Relaxed structures: amorphous Si61B27Ge12 oxide

A learned potential made each cell by melting and quenching, and DFT then relaxed it at 0 K.

A cell of the glass, with its volume free (B10Ge4O65Si21), relaxed in r2SCAN+rVV10:
100
Lattice="11.2248 0 0 0 11.2248 0 0 0 11.2248" pbc="T T T"
O 1.48 1.179 0.064
O 10.574 9.328 0.107
Si 0.602 2.493 0.395
Si 4.218 9.717 0.367
O 5.846 9.895 0.43
Si 6.766 3.16 0.462
O 3.797 4.993 0.81
B 2.652 5.752 0.916
O 8.106 9.503 1.061
O 7.785 4.145 1.284
Si 7.874 5.769 1.365
B 6.782 9.59 1.397
Si 9.692 9.606 1.409
O 5.926 2.312 1.575
O 6.388 6.353 1.668
O 3.613 9.91 1.842
O 0.643 2.8 1.978
O 10.013 11.092 2.011
O 2.083 6.126 2.13
O 7.755 1.065 2.355
O 10.23 8.462 2.391
B 6.663 1.817 2.628
O 8.821 6.24 2.589
O 4.109 7.159 2.575
B 2.737 7.179 2.706
O 6.401 9.363 2.687
Si 5.409 6.288 2.969
Si 9.156 0.726 3.092
O 5.1 4.753 3.334
O 2.162 8.29 3.262
Si 9.599 7.408 3.414
Si 3.131 9.617 3.353
O 9.88 2.101 3.517
Si 0.148 2.749 3.524
O 3.518 2.213 3.745
O 6.312 2.146 3.899
O 2.437 10.943 3.933
Ge 4.919 3.197 4.092
Si 5.882 8.833 4.128
O 0.263 4.214 4.179
O 6.032 7.2 4.177
O 10.743 6.804 4.334
O 8.85 11.001 4.347
O 1.043 1.778 4.444
O 8.645 8.296 4.365
O 4.36 9.305 4.356
Si 2.533 1.198 4.579
Si 8.347 9.692 5.12
Ge 0.097 5.519 5.31
O 6.728 9.608 5.279
O 4.949 3.596 5.749
O 1.541 6.275 5.97
O 2.96 1.117 6.136
O 10.269 4.982 6.583
O 9.04 9.809 6.558
O 7.682 5.203 6.833
O 7.58 2.823 6.959
O 3.882 5.628 7.08
Si 4.527 4.167 7.186
O 9.239 7.317 7.169
B 7.068 4.058 7.252
Si 9.093 5.737 7.403
Ge 2.308 6.209 7.543
Si 3.465 1.574 7.604
O 5.03 1.2 7.758
O 3.394 3.189 7.793
Si 8.982 8.781 7.793
B 7.967 1.895 7.874
B 6.013 0.296 8.012
O 7.331 0.686 8.049
O 5.92 4.167 7.995
O 5.636 10.239 8.289
O 1.119 5.311 8.479
O 2.828 7.532 8.58
O 7.586 8.861 8.568
B 6.238 9.04 8.559
O 9.049 2.21 8.667
O 2.515 1.025 8.761
O 5.452 7.974 8.837
O 10.187 9.125 8.782
O 9.118 5.452 8.996
Si 4.136 7.413 9.575
O 0.936 10.494 9.663
O 4.509 5.866 9.932
Si 10.621 10.133 9.949
O 9.561 0.135 10.125
Si 2.124 0.261 10.115
Si 9.139 1.699 10.21
Ge 0.897 5.241 10.198
B 9.336 5.82 10.288
O 3.489 10.811 10.652
O 7.677 2.131 10.814
O 1.324 3.666 10.776
O 10.577 5.717 10.845
O 5.683 4.048 10.881
B 4.666 4.973 10.95
O 3.906 8.262 10.944
O 2.035 6.252 11.023
O 10.287 2.422 11.092
O 8.323 6.259 11.106

A cell of the glass, with its volume free (B10Ge4O67Si22), relaxed in r2SCAN+rVV10:
103
Lattice="11.2376 0 0 0 11.2376 0 0 0 11.2376" pbc="T T T"
O 7 8.008 0.122
O 5.139 1.611 0.173
O 3.773 9.322 0.297
Si 0.21 10.168 0.286
O 0.041 6.786 0.352
O 1.518 3.462 0.6
O 6.368 5.469 0.796
B 0.496 2.591 0.891
O 10.069 9.702 1.027
B 5.108 0.953 1.371
O 2.34 7.09 1.427
O 1.2 10.861 1.4
B 3.845 9.956 1.522
O 4.133 0.031 1.641
Si 0.755 6.937 1.801
O 0.401 1.97 2.128
O 6.113 1.159 2.282
Si 6.289 5.839 2.355
O 5.079 6.879 2.593
Si 10.242 9.37 2.619
Si 0.689 0.48 2.72
O 3.471 2.702 2.718
O 7.718 6.514 2.686
Ge 3.481 7.495 2.69
O 0.181 8.213 2.659
O 3.617 9.233 2.682
O 0.654 5.642 2.767
O 6.069 4.519 3.235
O 8.921 8.783 3.301
O 10.68 10.797 3.268
B 2.821 3.388 3.486
Si 6.126 0.965 3.884
Si 8.347 7.38 3.878
O 1.664 0.601 4.005
O 2.705 6.763 4.104
Si 1.51 5.651 4.158
O 2.159 4.15 4.327
O 5.204 10.969 4.35
O 7.643 0.725 4.467
O 9.527 6.467 4.532
O 5.6 2.333 4.619
Si 6.355 3.77 4.619
O 7.942 3.472 4.852
O 7.127 7.663 4.877
B 10.649 6.84 5.203
O 0.487 5.989 5.348
Si 1.707 0.255 5.596
Ge 8.267 1.914 5.6
O 10.708 8.115 5.665
O 9.975 1.666 5.756
O 5.802 4.663 5.84
Si 4.701 10.549 5.826
O 0.576 10.418 5.995
O 3.143 10.892 5.987
O 4.991 8.971 6.094
Ge 6.512 8.188 6.397
O 1.396 1.584 6.495
Si 0.22 9.051 6.743
O 5.568 0.102 6.91
Ge 11.073 2.167 7.015
O 7.441 1.902 7.159
O 11.071 3.893 7.241
O 7.755 9.118 7.21
Si 6.246 5.182 7.292
O 1.57 8.36 7.287
O 6.171 6.804 7.371
O 7.778 4.753 7.656
O 9.168 6.987 7.938
O 10.349 9.325 7.904
Si 6.353 1.008 7.963
O 3.308 6.525 8.229
Si 8.939 8.575 8.196
O 5.165 4.667 8.385
O 10.443 1.628 8.552
B 11.162 4.272 8.574
Si 2.327 7.759 8.574
Si 8.727 5.604 8.671
O 5.255 1.841 8.815
O 7.089 0.049 9.035
O 10.079 4.865 9.157
O 1.06 3.981 9.256
Si 4.219 5.656 9.258
O 3.192 8.914 9.282
O 1.163 7.055 9.499
O 8.558 8.828 9.736
O 3.875 11.067 9.868
Si 4.286 1.386 10.039
O 2.925 2.255 9.993
O 7.818 5.937 9.952
Si 10.263 1.254 10.103
O 5.193 6.66 10.072
B 7.748 0.073 10.221
B 3.617 9.782 10.246
O 3.298 4.833 10.309
O 11.148 11.157 10.311
Si 2.19 3.655 10.356
O 8.72 0.985 10.479
B 0.679 7.567 10.645
Si 6.61 6.517 10.834
B 7.652 9.041 10.757
O 0.926 8.891 10.888
O 7.41 10.328 11.136
O 10.801 2.353 11.152

A cell of the glass, with its volume free (B8Ge5O64Si21), relaxed in r2SCAN+rVV10:
98
Lattice="11.361 0 0 0 11.361 0 0 0 11.361" pbc="T T T"
O 6.938 1.476 0.25
Si 1.085 6.605 0.169
O 1.347 3.136 0.265
O 2.444 7.475 0.257
O 8.783 8.941 0.312
Ge 5.715 9.038 0.275
O 11.216 7.618 0.429
O 11.008 0.277 0.549
O 6.711 10.483 0.468
O 10.305 4.083 0.594
O 8.719 6.189 0.602
O 4.125 9.411 0.792
O 1.608 9.912 0.861
O 7.667 3.87 0.959
O 4.203 0.944 1.15
O 3.745 3.482 1.153
Si 2.709 8.78 1.192
Si 0.418 4.001 1.27
Si 8.983 4.748 1.275
O 1.109 5.472 1.312
Si 7.208 2.428 1.518
O 6.495 8.14 1.598
Si 0.588 10.897 1.625
Ge 8.074 8.854 1.931
Si 4.316 2.276 2.087
O 1.451 0.66 2.396
O 5.861 2.578 2.413
O 8.377 1.874 2.48
O 2.661 8.33 2.745
O 11.103 10.071 2.711
O 0.22 3.54 2.828
O 9.275 4.77 2.89
O 9.332 7.991 2.919
O 8.454 10.241 3.01
O 3.504 1.938 3.437
Si 9.843 9.454 3.516
Si 2.36 0.81 3.717
B 8.481 1.933 3.846
Si 10.309 3.9 3.811
O 3.048 10.76 4.161
Ge 2.724 9.039 4.334
O 9.585 2.548 4.374
O 7.531 1.401 4.645
O 1.404 1.368 4.887
O 1.134 8.781 5.008
O 4.053 8.176 5.134
O 10.24 9.512 5.083
O 10.706 4.698 5.172
B 6.484 1.529 5.481
O 5.804 2.733 5.62
B 0.117 9.405 5.695
O 6.099 0.43 6.22
Si 1.692 2.022 6.333
O 1.365 3.61 6.398
B 4.179 8.386 6.486
Si 11.289 4.338 6.646
O 3.252 1.809 6.669
Ge 4.682 2.771 6.979
O 3.177 9.155 7.023
O 0.25 9.894 6.956
O 0.679 1.274 7.342
O 5.181 7.912 7.275
O 10.355 3.255 7.468
O 4.284 4.353 7.491
O 0.16 5.691 7.512
O 9.427 0.656 7.665
Si 5.76 0.368 7.821
Si 10.628 1.732 8.001
B 3.344 10.144 7.958
O 4.525 10.759 8.065
O 2.67 6.194 8.247
O 8.853 9.371 8.222
O 5.483 1.909 8.27
Si 0.833 9.655 8.445
O 7.415 7.455 8.478
Si 1.108 6.468 8.579
O 0.9 8.056 8.623
Si 8.612 10.933 8.601
O 7.029 11.14 8.577
Si 5.823 7.516 8.722
B 8.586 8.119 8.718
O 2.261 10.413 8.72
Si 3.853 5.226 8.78
O 5.15 6.112 9.184
O 9.55 7.456 9.457
O 10.88 1.627 9.61
O 11.289 10.323 9.593
O 3.291 4.364 10.042
O 5.601 8.542 9.972
O 0.847 5.905 10.083
O 9.019 11.269 10.139
Si 10.594 0.21 10.368
O 5.179 0.326 10.502
O 3.289 1.801 10.479
B 4.17 0.993 11.128
Si 2.89 3.242 11.139
Ge 9.601 7.487 11.195
B 6.317 0.308 11.306

A cell of the glass, with its volume free (B10Ge4O65Si21), relaxed in r2SCAN+rVV10:
100
Lattice="11.3966 0 0 0 11.3966 0 0 0 11.3966" pbc="T T T"
O 1.327 9.93 0.026
O 2.662 1.963 0.123
Si 6.103 5.483 0.084
Si 11.208 9.437 0.436
Ge 4.202 1.247 0.514
Si 1.276 2.658 0.47
O 6.694 6.919 0.65
O 3.784 10.948 0.739
O 6.638 0.079 0.945
O 0.155 1.553 0.889
O 9.323 6.664 0.939
Si 10.917 6.571 1.23
Si 2.403 10.255 1.224
O 0.027 8.095 1.3
O 5.736 4.675 1.45
O 10.558 10.57 1.387
O 4.092 6.846 1.606
Si 7.974 7.25 1.597
O 1.332 3.697 1.717
O 8.01 8.882 1.719
O 2.856 8.88 1.915
Ge 6.829 10.136 1.868
Si 0.044 0.38 2.001
O 4.63 2.047 1.976
O 1.565 11.199 2.277
B 3.554 7.827 2.384
Ge 4.84 5.605 2.646
O 11.376 5.801 2.583
Si 0.451 4.288 2.942
O 7.981 6.587 3.072
O 10.51 3.43 3.218
O 5.775 9.664 3.195
O 10.687 0.832 3.343
O 3.536 4.784 3.375
Si 4.878 1.964 3.556
O 3.786 7.634 3.722
O 6.1 2.946 3.929
B 7.278 5.732 3.869
B 4.981 10.577 3.891
O 5.354 0.476 3.959
O 5.923 5.896 3.981
Si 10.2 2.143 4.151
O 1.321 4.113 4.303
O 8.607 2.159 4.422
O 3.527 2.405 4.367
O 3.857 10.153 4.526
Si 2.911 3.905 4.555
O 7.908 4.725 4.55
Si 7.421 3.192 4.826
Si 3.464 8.63 4.948
O 1.874 8.429 5.145
O 10.931 8.718 5.36
O 11.042 2.114 5.534
B 0.81 9.169 5.54
O 3.211 4.396 6.082
B 10.092 8.019 6.169
O 4.381 8.239 6.188
O 1.042 10.37 6.172
O 8.777 8.387 6.264
O 7.053 2.907 6.36
O 10.384 4.352 6.664
Si 11.248 2.994 6.87
O 10.541 6.944 6.885
O 1.396 3.334 7.199
B 2.521 4.112 7.242
O 6.748 8.176 7.402
B 8.046 8.567 7.408
Si 5.159 8.277 7.6
Si 10.254 5.594 7.693
Si 1.115 10.417 7.787
Si 6.53 3.071 7.864
O 5.772 4.503 7.985
O 10.54 2.185 8.106
O 5.538 1.83 8.199
O 0.743 0.498 8.32
O 11.337 9.395 8.28
O 2.572 9.949 8.276
O 2.985 4.589 8.449
O 4.564 7.051 8.441
O 4.91 9.694 8.36
B 10.838 0.922 8.509
O 8.814 5.536 8.47
O 8.634 9.138 8.517
B 3.808 10.466 8.567
O 0.018 5.38 8.817
Ge 4.513 5.366 8.818
O 7.811 3.092 8.853
O 9.89 0.054 9.01
O 3.93 0.323 9.075
Si 9.984 9.814 9.093
B 4.91 1.266 9.271
Si 8.416 4.393 9.596
Si 11.268 4.683 10.272
O 9.765 4.088 10.423
O 5.19 1.702 10.54
O 0.856 3.441 10.517
O 4.783 5.435 10.54
O 7.323 4.879 10.649
O 10.209 9.245 10.587
O 0.177 5.825 11.366

A cell of the glass, with its volume free (B10Ge4O67Si22), relaxed in r2SCAN+rVV10:
103
Lattice="11.5995 0 0 0 11.5995 0 0 0 11.5995" pbc="T T T"
O 2.814 5.784 0.221
O 0.251 2.679 0.273
Si 1.973 8.778 0.548
O 6.705 2.831 0.627
O 4.689 4.047 0.613
Si 3.075 4.234 0.624
Si 8.508 9.01 0.575
B 5.345 2.866 0.714
O 5.197 8.986 0.74
O 10.05 9.47 0.656
O 9.286 2.775 0.76
O 7.553 10.306 0.805
O 4.632 1.722 1.012
O 0.927 9.888 1.099
Si 7.951 2.443 1.567
Ge 10.803 2.654 1.617
Si 11.158 9.363 1.812
O 8.307 8.013 1.857
O 2.573 8.124 1.92
B 5.4 8.234 1.865
O 8.067 0.912 2.045
O 5.01 6.937 2.039
O 2.376 3.91 2.087
Si 7.312 11.111 2.202
O 11.373 7.822 2.339
O 11.167 1.181 2.439
Si 4.816 1.188 2.538
O 5.762 11.476 2.539
O 10.738 3.973 2.751
O 6.114 8.755 2.927
O 7.911 3.256 2.983
B 2.446 8.761 3.14
O 10.835 10.284 3.1
O 3.377 0.898 3.163
Si 7.706 8.628 3.249
O 3.053 9.957 3.33
O 5.478 2.416 3.369
O 6.121 5.014 3.419
O 8.029 10.228 3.385
Si 5.003 6.156 3.469
Si 2.249 4.639 3.559
O 0.996 5.68 3.601
Si 11.241 0.145 3.673
O 3.565 5.527 3.7
Si 0.439 7.205 3.707
Si 6.557 3.535 3.833
B 10.045 4.15 3.933
O 9.4 5.346 4.137
O 1.673 8.2 4.114
Si 2.721 11.356 4.086
O 1.153 0.039 4.228
O 8.268 7.735 4.466
O 2.247 3.594 4.828
O 5.269 7.06 4.784
O 10.293 0.598 4.897
O 10.101 3.234 4.944
O 10.913 7.314 4.856
Si 9.42 6.705 5.007
O 6.717 3.43 5.427
O 3.423 11.409 5.542
Si 9.779 1.874 5.752
O 8.202 1.687 6.029
O 3.924 8.944 5.978
B 7.052 2.379 6.248
Si 4.567 7.497 6.161
Si 2.524 3.12 6.377
O 4.039 2.585 6.647
O 3.385 6.467 6.572
O 9.205 6.461 6.579
Si 3.52 10.297 6.719
O 1.46 1.985 6.795
O 10.484 1.97 7.207
O 6.249 1.987 7.277
O 2.275 4.331 7.438
O 5.633 7.516 7.383
O 2.08 10.218 7.475
B 4.918 2.066 7.58
O 7.399 5.413 7.707
B 8.416 6.358 7.667
O 4.648 10.669 7.825
Si 0.306 1.688 7.908
Si 3.126 5.606 7.913
O 0.422 0.116 8.285
Ge 5.989 6.16 8.447
B 1.65 11.124 8.419
O 4.582 5.142 8.544
O 8.609 7.223 8.727
O 4.537 1.601 8.837
O 2.343 6.486 9.015
O 0.512 2.609 9.223
Ge 4.217 11.531 9.3
O 2.461 11.535 9.452
B 7.802 7.455 9.824
O 6.547 6.884 9.944
O 0.45 4.959 10.458
Si 0.888 3.373 10.581
Ge 1.647 6.232 10.595
O 5.021 10.73 10.66
O 8.241 8.295 10.782
O 2.477 3.362 10.974
O 1.12 7.77 11.193
O 3.14 9.449 11.266
B 4.471 9.715 11.44
